Relaxed structures from a DFT study of interstitial Si at the C core of the basal 90° Shockley partial in SiC (P63mc)

They can include metastable forms and reference structures, such as a clean host or a free molecule. Learned potentials proposed many of the starting structures, and made any amorphous part.

The defect in the dipole's cell (C448Si449, charge +1, net moment 1 μB), relaxed in r2SCAN:
897
Lattice="19.5527 -20.1928 -1.5565 17.7566 20.1928 1.5522 0 0 12.3107" pbc="T T T"
Si 8.95 -2.57 -0.078
C 17.567 -17.966 -0.017
Si 19.353 -17.34 -0.013
C 19.445 -15.448 -0.012
Si 15.932 -14.798 -0.012
Si 21.23 -14.817 -0.012
C 15.967 -12.908 -0.012
C 21.278 -12.917 -0.012
Si 14.203 -12.282 -0.011
Si 19.506 -12.287 -0.012
Si 24.841 -12.297 -0.015
C 14.207 -10.409 -0.011
C 19.52 -10.396 -0.011
C 24.862 -10.39 -0.012
Si 12.432 -9.802 -0.012
Si 17.744 -9.77 -0.011
Si 28.43 -9.759 -0.012
Si 23.081 -9.749 -0.011
C 12.422 -7.929 -0.017
C 17.727 -7.878 -0.01
C 23.078 -7.841 -0.009
C 28.442 -7.831 -0.007
Si 8.885 -7.349 -0.02
Si 14.186 -7.304 -0.014
Si 19.496 -7.243 -0.01
Si 24.86 -7.195 -0.008
Si 30.234 -7.207 -0.016
C 8.894 -5.481 -0.033
C 14.156 -5.43 -0.015
C 19.448 -5.354 -0.009
C 24.833 -5.284 -0.003
C 30.261 -5.291 -0.021
Si 10.674 -4.923 -0.022
Si 5.41 -4.793 -0.013
Si 15.901 -4.764 -0.011
Si 21.212 -4.706 -0.01
Si 32.08 -4.692 -0.012
Si 26.622 -4.617 0.031
C 10.696 -3.081 -0.032
C 5.493 -2.897 -0.009
C 15.816 -2.873 -0.009
C 21.101 -2.811 -0.013
C 32.161 -2.786 -0.018
Si 14.046 -2.282 -0.009
Si 3.767 -2.229 -0.006
Si 19.286 -2.2 -0.008
Si 24.649 -2.114 0.011
Si 30.373 -2.109 -0.03
C 13.885 -0.391 0.001
C 3.933 -0.33 -0.005
C 19.075 -0.315 -0.004
C 35.994 -0.304 -0.011
C 26.567 -2.683 0.091
Si 27.169 0.539 0.369
Si 9.693 -0.446 0.539
Si 25.081 0.538 1.402
C 20.213 -17.977 1.53
Si 22.014 -17.353 1.536
C 22.105 -15.459 1.53
C 16.798 -15.434 1.525
Si 18.574 -14.807 1.525
Si 23.9 -14.834 1.53
C 13.322 -12.886 1.528
C 18.619 -12.913 1.526
C 23.945 -12.926 1.527
Si 16.853 -12.285 1.526
Si 22.17 -12.287 1.527
C 11.549 -10.414 1.529
C 16.861 -10.403 1.527
C 22.188 -10.389 1.528
C 27.536 -10.404 1.527
Si 9.773 -9.811 1.528
Si 15.087 -9.786 1.529
Si 20.407 -9.76 1.528
Si 25.757 -9.747 1.528
C 9.77 -7.942 1.52
C 15.072 -7.904 1.528
C 20.395 -7.862 1.529
C 25.763 -7.828 1.53
Si 11.543 -7.347 1.529
Si 16.834 -7.265 1.53
Si 22.171 -7.223 1.529
Si 27.55 -7.185 1.536
C 11.534 -5.487 1.529
C 6.259 -5.44 1.525
C 16.788 -5.38 1.532
C 22.126 -5.329 1.531
C 27.559 -5.267 1.547
Si 8.028 -4.879 1.513
Si 13.283 -4.83 1.527
Si 18.542 -4.731 1.531
Si 23.899 -4.674 1.533
Si 29.386 -4.656 1.532
C 8.069 -3.001 1.487
C 13.241 -2.953 1.528
C 2.887 -2.857 1.539
C 18.432 -2.838 1.532
C 23.784 -2.78 1.535
C 29.455 -2.76 1.532
Si 11.491 -2.421 1.518
Si 6.368 -2.277 1.524
Si 16.637 -2.227 1.539
Si 21.951 -2.174 1.531
Si 33.112 -2.175 1.525
C 11.271 -0.564 1.458
C 1.318 -0.313 1.544
C 21.703 -0.292 1.529
C 33.351 -0.283 1.498
Si 19.907 0.328 1.538
Si 35.148 0.335 1.52
Si 29.921 0.393 1.523
C 3.321 2.202 1.545
C 8.704 2.18 1.534
C 14.373 2.159 1.547
C 19.726 2.22 1.539
C 24.908 2.389 1.55
Si 10.655 2.671 1.536
Si 5.132 2.823 1.542
Si 16.151 2.814 1.543
Si 21.47 2.867 1.538
Si 31.85 2.892 1.542
C 10.633 4.602 1.535
C 5.225 4.716 1.54
C 16.058 4.703 1.541
C 21.393 4.752 1.545
C 31.915 4.777 1.542
Si 7.029 5.333 1.526
Si 12.435 5.282 1.541
Si 17.832 5.353 1.542
Si 28.421 5.457 1.548
C 7.065 7.244 1.535
C 12.425 7.202 1.542
C 17.791 7.248 1.543
C 23.115 7.287 1.549
C 28.422 7.322 1.544
Si 10.644 7.849 1.54
Si 16.005 7.863 1.544
Si 21.339 7.891 1.546
C 10.653 9.767 1.544
C 16.003 9.759 1.545
C 21.328 9.771 1.545
C 26.642 9.779 1.543
Si 14.225 10.396 1.545
Si 19.556 10.399 1.544
Si 24.867 10.388 1.544
C 14.25 12.304 1.547
C 19.573 12.292 1.545
C 24.868 12.261 1.542
Si 16.039 12.927 1.547
Si 21.348 12.907 1.544
C 16.095 14.822 1.548
C 21.393 14.794 1.545
Si 17.889 15.451 1.548
Si 16.248 17.993 1.548
Si 27.663 -2.093 1.606
C 6.435 -0.369 1.554
C 16.417 -0.341 1.556
Si 3.111 0.312 1.55
Si 14.601 0.268 1.58
C 30.076 2.287 1.557
Si 26.658 2.992 1.601
C 26.66 4.848 1.574
Si 23.144 5.407 1.551
Si 26.648 7.916 1.55
C 18 17.348 1.551
C 28.153 -0.24 1.736
Si 8.1 0.388 1.667
C 8.897 -5.485 3.049
Si 8.921 -2.384 3.028
Si 24.69 -2.118 3.043
C 8.831 -0.55 3.01
C 30.814 -0.251 3.013
C 24.417 -0.235 2.999
Si 22.563 0.362 3.046
Si 32.555 0.359 3.05
C 17.561 -17.965 3.063
Si 19.348 -17.338 3.066
C 19.44 -15.446 3.065
Si 15.942 -14.784 3.065
Si 21.226 -14.815 3.066
C 15.973 -12.9 3.066
C 21.275 -12.915 3.066
Si 14.206 -12.284 3.069
Si 19.504 -12.286 3.066
Si 24.841 -12.293 3.066
C 14.208 -10.411 3.069
C 19.519 -10.395 3.067
C 24.862 -10.387 3.067
Si 12.435 -9.806 3.068
Si 17.742 -9.771 3.068
Si 28.431 -9.755 3.068
Si 23.08 -9.748 3.067
C 12.426 -7.938 3.066
C 17.726 -7.879 3.069
C 23.078 -7.84 3.068
C 28.442 -7.829 3.075
Si 8.889 -7.349 3.06
Si 14.185 -7.302 3.069
Si 19.495 -7.243 3.068
Si 24.86 -7.195 3.069
Si 30.235 -7.206 3.076
C 14.153 -5.428 3.071
C 19.445 -5.354 3.07
C 24.836 -5.287 3.069
C 30.263 -5.291 3.084
Si 10.655 -4.878 3.064
Si 5.416 -4.788 3.069
Si 15.893 -4.759 3.071
Si 21.209 -4.708 3.069
Si 32.087 -4.699 3.073
Si 26.625 -4.619 3.075
C 10.656 -3.005 3.063
C 5.509 -2.889 3.072
C 15.793 -2.864 3.075
C 21.093 -2.816 3.069
C 32.18 -2.804 3.077
C 26.576 -2.687 3.078
Si 14.005 -2.27 3.083
Si 3.777 -2.229 3.083
Si 19.281 -2.201 3.072
Si 30.411 -2.113 3.069
C 13.683 -0.39 3.115
C 3.935 -0.331 3.108
C 19.061 -0.317 3.069
C 35.986 -0.302 3.072
Si 11.757 0.165 3.143
Si 0.481 0.324 3.089
Si 5.709 0.286 3.139
Si 17.265 0.306 3.081
C 11.604 2.066 3.08
C 6.012 2.175 3.09
C 17.07 2.199 3.077
C 22.354 2.249 3.079
C 32.701 2.253 3.074
C 27.521 2.377 3.147
Si 7.844 2.829 3.087
Si 13.425 2.753 3.08
Si 18.826 2.843 3.075
Si 24.07 2.932 3.1
Si 34.474 2.87 3.074
Si 29.271 2.998 3.092
C 7.912 4.707 3.079
C 13.352 4.655 3.079
C 18.736 4.73 3.079
C 24.027 4.804 3.101
C 29.294 4.85 3.082
Si 9.736 5.28 3.079
Si 15.142 5.321 3.079
Si 20.497 5.376 3.082
Si 25.779 5.447 3.107
Si 31.064 5.433 3.081
C 9.749 7.206 3.079
C 15.11 7.227 3.081
C 20.459 7.265 3.083
C 25.766 7.314 3.093
Si 13.322 7.849 3.081
Si 7.968 7.872 3.079
Si 18.679 7.878 3.082
Si 23.991 7.907 3.087
Si 29.307 7.914 3.084
C 13.326 9.758 3.082
C 18.67 9.767 3.083
C 23.982 9.776 3.083
Si 11.55 10.416 3.082
Si 16.896 10.397 3.083
Si 22.21 10.396 3.083
C 11.567 12.34 3.086
C 16.919 12.297 3.084
C 22.219 12.28 3.083
Si 13.365 12.948 3.084
Si 18.699 12.921 3.084
Si 23.991 12.875 3.08
C 13.411 14.848 3.084
C 18.755 14.813 3.086
Si 20.538 15.438 3.086
Si 15.22 15.465 3.086
C 15.324 17.364 3.086
Si 18.901 17.983 3.091
Si 27.872 0.565 3.44
Si 8.416 0.255 4.546
Si 29.964 0.539 4.47
C 20.21 -17.974 4.605
Si 22.009 -17.347 4.611
C 22.101 -15.454 4.606
C 16.795 -15.435 4.604
Si 18.571 -14.807 4.605
Si 23.896 -14.83 4.606
C 13.319 -12.893 4.607
C 18.617 -12.912 4.605
C 23.942 -12.924 4.604
Si 16.852 -12.284 4.606
Si 22.168 -12.285 4.604
C 11.55 -10.416 4.607
C 16.86 -10.402 4.607
C 22.188 -10.388 4.605
C 27.537 -10.4 4.606
Si 9.774 -9.815 4.605
Si 15.087 -9.784 4.608
Si 20.407 -9.758 4.606
Si 25.758 -9.744 4.606
C 9.772 -7.95 4.596
C 15.071 -7.902 4.609
C 20.397 -7.859 4.606
C 25.762 -7.824 4.609
Si 11.54 -7.344 4.601
Si 16.833 -7.264 4.607
Si 22.173 -7.22 4.607
Si 27.545 -7.175 4.614
C 11.529 -5.483 4.599
C 6.266 -5.446 4.6
C 16.786 -5.378 4.609
C 22.133 -5.324 4.607
C 27.537 -5.243 4.625
Si 8.036 -4.87 4.59
Si 13.269 -4.818 4.61
Si 18.54 -4.73 4.608
Si 23.91 -4.666 4.606
Si 29.34 -4.605 4.609
C 8.089 -3.008 4.561
C 2.889 -2.857 4.619
C 13.21 -2.935 4.619
C 18.428 -2.837 4.609
C 23.818 -2.764 4.597
C 29.337 -2.632 4.604
Si 11.445 -2.396 4.646
Si 6.403 -2.279 4.612
Si 16.632 -2.223 4.612
Si 21.963 -2.171 4.6
Si 33.123 -2.176 4.607
C 1.338 -0.313 4.637
C 16.413 -0.337 4.61
C 21.705 -0.292 4.575
C 33.351 -0.284 4.605
Si 14.596 0.272 4.618
Si 19.908 0.329 4.594
Si 35.146 0.337 4.614
Si 25.122 0.389 4.598
C 8.766 2.125 4.576
C 3.337 2.201 4.639
C 14.385 2.165 4.61
C 19.722 2.221 4.611
C 24.955 2.287 4.631
C 30.134 2.39 4.62
Si 10.665 2.684 4.616
Si 5.158 2.811 4.65
Si 16.156 2.817 4.612
Si 21.463 2.868 4.614
Si 31.883 2.935 4.615
C 10.643 4.616 4.617
C 5.232 4.711 4.63
C 16.062 4.707 4.616
C 21.39 4.754 4.62
C 26.658 4.835 4.649
C 31.934 4.806 4.617
Si 7.034 5.34 4.627
Si 12.442 5.289 4.619
Si 17.834 5.354 4.617
Si 23.138 5.42 4.627
Si 28.421 5.446 4.631
C 7.065 7.25 4.623
C 12.428 7.208 4.62
C 17.793 7.25 4.62
C 23.112 7.295 4.625
C 28.422 7.315 4.625
Si 10.647 7.855 4.618
Si 16.007 7.866 4.618
Si 21.336 7.894 4.622
Si 26.648 7.914 4.629
C 10.654 9.771 4.621
C 16.003 9.761 4.62
C 21.327 9.773 4.621
C 26.643 9.776 4.621
Si 14.226 10.4 4.62
Si 19.556 10.401 4.621
Si 24.868 10.387 4.621
C 14.25 12.307 4.622
C 19.574 12.294 4.622
C 24.87 12.261 4.617
Si 16.039 12.929 4.623
Si 21.349 12.909 4.622
C 16.095 14.824 4.624
C 21.397 14.798 4.623
Si 17.889 15.452 4.626
C 17.999 17.351 4.63
Si 16.245 17.994 4.627
Si 27.383 -2.064 4.673
C 6.608 -0.373 4.656
Si 3.145 0.311 4.663
Si 26.665 2.974 4.675
C 26.895 -0.232 4.799
C 11.027 -0.567 4.859
C 9.519 -0.557 5.704
Si 8.995 -2.388 6.044
C 17.562 -17.965 6.137
Si 19.347 -17.337 6.14
C 19.44 -15.445 6.142
Si 15.931 -14.798 6.143
Si 21.223 -14.812 6.142
C 15.967 -12.908 6.144
C 21.274 -12.913 6.143
Si 14.203 -12.282 6.145
Si 19.504 -12.285 6.143
Si 24.842 -12.294 6.14
C 14.206 -10.41 6.145
C 19.519 -10.394 6.144
C 24.862 -10.388 6.144
Si 12.432 -9.802 6.146
Si 17.743 -9.769 6.145
Si 28.432 -9.754 6.144
Si 23.081 -9.748 6.144
C 12.422 -7.929 6.145
C 17.728 -7.877 6.145
C 23.078 -7.84 6.146
C 28.442 -7.828 6.149
Si 8.889 -7.36 6.133
Si 14.182 -7.296 6.147
Si 19.496 -7.242 6.145
Si 24.86 -7.193 6.148
Si 30.235 -7.206 6.14
C 8.901 -5.511 6.117
C 19.448 -5.353 6.145
C 30.261 -5.29 6.135
Si 10.66 -4.905 6.149
Si 5.412 -4.804 6.137
Si 15.893 -4.757 6.149
Si 21.212 -4.706 6.145
Si 32.08 -4.692 6.143
C 5.498 -2.914 6.133
C 21.101 -2.811 6.14
C 32.16 -2.786 6.137
Si 19.286 -2.199 6.143
Si 30.372 -2.109 6.125
C 19.075 -0.313 6.14
C 24.238 -0.26 6.102
C 35.997 -0.304 6.146
C 30.634 -0.217 6.077
Si 17.267 0.309 6.146
Si 22.497 0.353 6.126
Si 32.485 0.369 6.121
C 11.687 2.113 6.142
C 22.345 2.248 6.149
Si 7.936 2.758 6.148
Si 13.467 2.789 6.148
C 14.148 -5.418 6.151
C 24.834 -5.283 6.152
Si 26.622 -4.616 6.186
C 10.673 -3.075 6.165
C 15.798 -2.865 6.154
C 26.568 -2.683 6.246
Si 14.019 -2.264 6.157
Si 3.79 -2.232 6.16
Si 24.649 -2.114 6.166
C 13.811 -0.376 6.17
C 4.042 -0.336 6.21
Si 12.016 0.219 6.212
Si 0.479 0.326 6.163
C 6.079 2.157 6.191
C 17.069 2.201 6.152
C 32.688 2.254 6.152
C 27.51 2.356 6.226
Si 18.827 2.842 6.152
Si 24.063 2.937 6.153
Si 29.263 2.946 6.175
Si 34.467 2.867 6.154
C 7.941 4.67 6.154
C 13.377 4.682 6.155
C 18.737 4.73 6.157
C 24.024 4.806 6.159
C 29.288 4.819 6.168
Si 9.75 5.291 6.156
Si 15.157 5.336 6.155
Si 20.498 5.375 6.159
Si 25.778 5.444 6.181
Si 31.058 5.421 6.159
C 9.751 7.215 6.157
C 15.119 7.236 6.158
C 20.46 7.265 6.161
C 25.766 7.312 6.169
Si 7.971 7.88 6.159
Si 13.33 7.857 6.156
Si 18.68 7.879 6.159
Si 23.991 7.906 6.165
Si 29.308 7.914 6.162
C 13.33 9.762 6.159
C 18.67 9.767 6.16
C 23.982 9.775 6.16
Si 11.553 10.414 6.161
Si 16.896 10.398 6.16
Si 22.21 10.396 6.16
C 11.574 12.33 6.164
C 16.918 12.297 6.161
C 22.22 12.279 6.159
Si 13.368 12.946 6.164
Si 18.699 12.921 6.162
Si 23.993 12.874 6.156
C 13.417 14.845 6.166
C 18.754 14.812 6.163
Si 20.538 15.437 6.164
Si 15.223 15.464 6.165
C 15.331 17.362 6.167
Si 18.905 17.983 6.172
Si 5.909 0.258 6.258
Si 27.169 0.539 6.525
Si 9.471 0.218 7.432
Si 8.034 -4.882 7.633
C 8.076 -3.033 7.563
Si 25.08 0.538 7.558
C 8.975 2.112 7.612
C 20.206 -17.975 7.677
Si 22.005 -17.347 7.677
C 22.1 -15.454 7.679
C 16.797 -15.434 7.681
Si 18.572 -14.806 7.681
Si 23.896 -14.83 7.673
C 13.322 -12.887 7.684
C 18.618 -12.912 7.682
C 23.942 -12.924 7.678
Si 16.852 -12.285 7.682
Si 22.168 -12.285 7.681
C 11.549 -10.416 7.685
C 16.861 -10.402 7.682
C 22.188 -10.388 7.683
C 27.538 -10.402 7.682
Si 9.774 -9.812 7.685
Si 15.087 -9.786 7.683
Si 20.407 -9.759 7.683
Si 25.758 -9.746 7.683
C 9.771 -7.946 7.678
C 15.073 -7.903 7.682
C 20.396 -7.861 7.684
C 25.763 -7.827 7.686
Si 11.54 -7.339 7.688
Si 16.835 -7.264 7.683
Si 22.171 -7.223 7.684
Si 27.55 -7.185 7.692
C 11.526 -5.476 7.693
C 6.26 -5.45 7.677
C 16.79 -5.379 7.684
C 22.127 -5.329 7.685
C 27.559 -5.267 7.702
Si 13.263 -4.802 7.687
Si 18.544 -4.73 7.684
Si 23.899 -4.673 7.688
Si 29.385 -4.656 7.688
C 2.889 -2.865 7.691
C 13.198 -2.909 7.698
C 18.438 -2.837 7.683
C 23.784 -2.78 7.689
C 29.454 -2.76 7.687
Si 6.374 -2.355 7.68
Si 11.433 -2.322 7.686
Si 16.645 -2.223 7.686
Si 21.952 -2.174 7.684
Si 33.111 -2.176 7.679
C 1.333 -0.314 7.697
C 16.442 -0.336 7.691
C 21.703 -0.291 7.681
C 33.347 -0.283 7.651
Si 3.137 0.311 7.709
Si 14.643 0.283 7.701
Si 19.908 0.329 7.687
Si 35.141 0.336 7.672
Si 29.92 0.393 7.678
C 3.332 2.203 7.701
C 14.394 2.175 7.695
C 19.725 2.221 7.692
C 30.076 2.287 7.712
C 24.907 2.389 7.705
Si 5.156 2.813 7.699
Si 10.763 2.767 7.679
Si 16.163 2.824 7.693
Si 21.469 2.868 7.692
Si 31.849 2.891 7.697
C 5.231 4.713 7.696
C 10.687 4.665 7.693
C 16.067 4.713 7.696
C 21.393 4.753 7.699
C 26.66 4.848 7.729
C 31.914 4.777 7.698
Si 7.038 5.331 7.681
Si 12.469 5.318 7.696
Si 17.838 5.357 7.696
Si 23.144 5.407 7.706
Si 28.421 5.456 7.704
C 7.067 7.245 7.692
C 12.44 7.226 7.697
C 17.796 7.252 7.698
C 23.115 7.287 7.704
C 28.422 7.321 7.7
Si 10.651 7.857 7.697
Si 16.01 7.869 7.698
Si 21.339 7.891 7.7
Si 26.648 7.915 7.706
C 10.655 9.773 7.7
C 16.004 9.763 7.699
C 21.328 9.77 7.699
C 26.642 9.777 7.699
Si 14.227 10.4 7.7
Si 19.556 10.398 7.699
Si 24.866 10.385 7.699
C 14.25 12.306 7.702
C 19.573 12.29 7.7
C 24.868 12.256 7.695
Si 16.039 12.928 7.701
Si 21.348 12.904 7.699
C 16.095 14.822 7.703
C 21.393 14.788 7.699
Si 17.889 15.45 7.703
C 18.001 17.347 7.707
Si 16.249 17.994 7.705
Si 27.662 -2.093 7.762
C 11.228 -0.43 7.754
Si 26.658 2.992 7.756
C 6.737 -0.514 7.873
C 28.152 -0.24 7.892
C 8.239 -0.513 8.584
Si 8.821 -2.344 9.091
Si 7.923 2.748 9.147
C 17.561 -17.966 9.217
Si 19.347 -17.338 9.218
C 19.44 -15.446 9.22
Si 15.942 -14.785 9.221
Si 21.225 -14.814 9.219
C 15.973 -12.901 9.222
C 21.275 -12.915 9.22
Si 14.206 -12.284 9.224
Si 19.504 -12.286 9.221
Si 24.843 -12.298 9.215
C 14.208 -10.412 9.223
C 19.52 -10.396 9.222
C 24.863 -10.391 9.221
Si 12.435 -9.806 9.222
Si 17.743 -9.771 9.222
Si 28.431 -9.757 9.224
Si 23.081 -9.75 9.222
C 12.428 -7.938 9.219
C 17.728 -7.88 9.222
C 23.078 -7.841 9.223
C 28.442 -7.83 9.231
Si 8.886 -7.346 9.212
Si 14.187 -7.299 9.219
Si 19.496 -7.244 9.223
Si 24.861 -7.196 9.224
Si 30.235 -7.206 9.232
C 8.886 -5.481 9.194
C 14.156 -5.422 9.217
C 19.448 -5.355 9.223
C 24.836 -5.287 9.224
C 30.263 -5.291 9.239
Si 5.409 -4.811 9.224
Si 10.63 -4.847 9.206
Si 15.899 -4.759 9.222
Si 21.211 -4.708 9.223
Si 32.087 -4.699 9.229
Si 26.625 -4.619 9.231
C 5.5 -2.929 9.233
C 10.587 -2.948 9.207
C 15.811 -2.865 9.225
C 21.097 -2.816 9.223
C 32.18 -2.805 9.232
C 26.575 -2.687 9.233
Si 14.037 -2.26 9.224
Si 3.78 -2.243 9.231
Si 19.287 -2.201 9.223
Si 24.689 -2.118 9.198
Si 30.41 -2.113 9.224
C 13.828 -0.371 9.249
C 19.071 -0.317 9.22
C 30.813 -0.251 9.168
C 35.978 -0.303 9.219
C 24.415 -0.235 9.154
Si 12.023 0.224 9.238
Si 0.468 0.325 9.229
Si 17.282 0.309 9.226
Si 22.56 0.362 9.201
Si 32.554 0.359 9.205
C 6.049 2.144 9.218
C 11.688 2.113 9.238
C 17.073 2.202 9.233
C 22.352 2.249 9.234
C 32.7 2.253 9.23
Si 13.472 2.79 9.241
Si 18.828 2.845 9.231
Si 34.472 2.87 9.228
Si 29.271 2.997 9.247
C 7.939 4.66 9.195
C 13.379 4.682 9.236
C 18.738 4.732 9.235
C 29.294 4.85 9.238
Si 9.751 5.283 9.226
Si 15.159 5.337 9.237
Si 20.498 5.376 9.237
Si 31.064 5.432 9.237
C 9.751 7.209 9.235
C 15.119 7.238 9.237
C 20.46 7.266 9.239
C 25.766 7.314 9.249
Si 7.971 7.875 9.231
Si 13.33 7.858 9.239
Si 18.68 7.88 9.238
Si 23.991 7.906 9.243
Si 29.307 7.913 9.239
C 13.329 9.763 9.24
C 18.67 9.767 9.238
C 23.982 9.775 9.238
Si 11.551 10.418 9.24
Si 16.896 10.398 9.239
Si 22.209 10.394 9.238
C 11.568 12.341 9.242
C 16.918 12.296 9.24
C 22.218 12.276 9.237
Si 13.365 12.948 9.24
Si 18.699 12.919 9.239
Si 23.99 12.871 9.233
C 13.411 14.848 9.24
C 18.754 14.809 9.241
Si 20.538 15.431 9.239
Si 15.219 15.465 9.241
C 15.322 17.363 9.24
Si 18.906 17.981 9.245
C 3.962 -0.342 9.251
Si 5.757 0.249 9.27
C 27.521 2.377 9.303
Si 24.068 2.932 9.255
C 24.026 4.804 9.256
Si 25.779 5.446 9.263
Si 27.871 0.565 9.597
Si 8.337 0.248 10.325
Si 29.964 0.539 10.626
Si 11.54 -7.34 10.747
C 11.529 -5.474 10.734
Si 8.022 -4.874 10.724
C 8.064 -2.991 10.691
Si 11.48 -2.414 10.737
C 21.704 -0.292 10.733
C 8.759 2.103 10.695
Si 7.038 5.32 10.746
C 20.21 -17.977 10.756
Si 22.009 -17.35 10.755
C 22.103 -15.456 10.756
C 16.796 -15.436 10.76
Si 18.574 -14.809 10.761
Si 23.898 -14.832 10.751
C 13.319 -12.893 10.763
C 18.619 -12.914 10.761
C 23.944 -12.926 10.755
Si 16.853 -12.285 10.762
Si 22.169 -12.287 10.758
C 11.548 -10.414 10.761
C 16.862 -10.403 10.762
C 22.188 -10.389 10.761
C 27.536 -10.407 10.759
Si 9.773 -9.809 10.761
Si 15.088 -9.785 10.76
Si 20.408 -9.759 10.761
Si 25.758 -9.748 10.761
C 9.769 -7.94 10.753
C 15.073 -7.904 10.758
C 20.397 -7.86 10.762
C 25.762 -7.827 10.764
Si 16.835 -7.266 10.761
Si 22.174 -7.22 10.762
Si 27.545 -7.176 10.77
C 6.259 -5.45 10.761
C 16.791 -5.381 10.761
C 22.133 -5.324 10.763
C 27.536 -5.244 10.781
Si 13.28 -4.825 10.754
Si 18.545 -4.732 10.762
Si 23.91 -4.667 10.762
Si 29.34 -4.605 10.764
C 2.882 -2.864 10.767
C 13.234 -2.942 10.754
C 18.44 -2.839 10.763
C 23.818 -2.764 10.753
C 29.337 -2.632 10.76
Si 6.373 -2.282 10.769
Si 16.651 -2.226 10.764
Si 21.963 -2.172 10.756
Si 33.122 -2.177 10.762
Si 27.382 -2.064 10.828
C 11.301 -0.524 10.784
C 6.609 -0.388 10.827
C 1.31 -0.314 10.768
C 16.459 -0.338 10.767
C 33.35 -0.284 10.759
Si 3.1 0.313 10.773
Si 14.673 0.282 10.771
Si 19.906 0.328 10.753
Si 35.144 0.336 10.766
Si 25.12 0.388 10.754
C 3.325 2.203 10.767
C 14.399 2.171 10.78
C 19.721 2.22 10.769
C 24.954 2.287 10.787
C 30.134 2.389 10.776
Si 10.682 2.672 10.755
Si 5.147 2.817 10.755
Si 16.166 2.824 10.776
Si 21.463 2.867 10.771
Si 31.883 2.934 10.772
Si 26.665 2.974 10.83
C 10.645 4.606 10.769
C 5.229 4.712 10.762
C 16.068 4.711 10.776
C 21.39 4.754 10.776
C 26.658 4.835 10.805
C 31.934 4.806 10.774
Si 12.445 5.289 10.772
Si 17.838 5.357 10.776
Si 23.137 5.42 10.783
Si 28.421 5.445 10.787
C 7.068 7.237 10.764
C 12.428 7.208 10.774
C 17.795 7.251 10.777
C 23.112 7.295 10.782
C 28.422 7.314 10.78
Si 10.646 7.852 10.775
Si 16.009 7.868 10.777
Si 21.336 7.893 10.779
Si 26.648 7.914 10.785
C 10.654 9.769 10.777
C 16.004 9.762 10.778
C 21.326 9.772 10.778
C 26.642 9.777 10.777
Si 14.226 10.4 10.779
Si 19.555 10.398 10.778
Si 24.867 10.387 10.777
C 14.249 12.307 10.779
C 19.571 12.289 10.778
C 24.868 12.261 10.773
Si 16.038 12.928 10.779
Si 21.346 12.901 10.777
C 16.094 14.823 10.779
C 21.39 14.785 10.778
Si 17.888 15.45 10.779
C 17.996 17.348 10.78
Si 16.243 17.993 10.779
C 26.894 -0.232 10.954
C 9.882 -0.375 11.115
C 30.636 -0.218 12.233
C 24.237 -0.26 12.258
Si 12.133 0.201 12.306
Si 0.474 0.325 12.311
Si 5.719 0.293 12.302
Si 17.268 0.306 12.319
Si 22.496 0.352 12.283
Si 32.487 0.369 12.277
C 11.657 2.071 12.308
C 6.005 2.174 12.303
C 17.069 2.198 12.317
C 22.344 2.248 12.305
C 32.689 2.254 12.309
Si 7.846 2.767 12.255
Si 13.452 2.782 12.314
Si 18.827 2.84 12.313
Si 24.063 2.937 12.309
Si 29.263 2.946 12.33
Si 34.469 2.866 12.311
C 7.92 4.668 12.286
C 13.364 4.671 12.313
C 18.737 4.728 12.315
C 24.024 4.806 12.314
C 29.288 4.819 12.324
Si 9.735 5.27 12.303
Si 15.15 5.33 12.313
Si 20.498 5.375 12.316
Si 25.778 5.444 12.337
Si 31.057 5.422 12.315
C 9.748 7.2 12.311
C 15.114 7.231 12.314
C 20.459 7.264 12.317
C 25.766 7.312 12.325
Si 13.324 7.848 12.315
Si 7.969 7.869 12.307
Si 18.679 7.878 12.317
Si 23.991 7.906 12.321
Si 29.307 7.915 12.316
C 13.328 9.755 12.316
C 18.67 9.766 12.317
C 23.983 9.776 12.317
Si 11.552 10.411 12.317
Si 16.895 10.397 12.317
Si 22.21 10.395 12.316
C 11.573 12.328 12.319
C 16.917 12.296 12.318
C 22.218 12.277 12.316
Si 13.368 12.945 12.32
Si 18.698 12.919 12.317
Si 23.991 12.871 12.314
C 13.417 14.845 12.322
C 18.752 14.81 12.318
Si 20.535 15.433 12.316
Si 15.222 15.464 12.32
C 15.33 17.362 12.321
Si 18.897 17.981 12.319
C 27.51 2.356 12.381
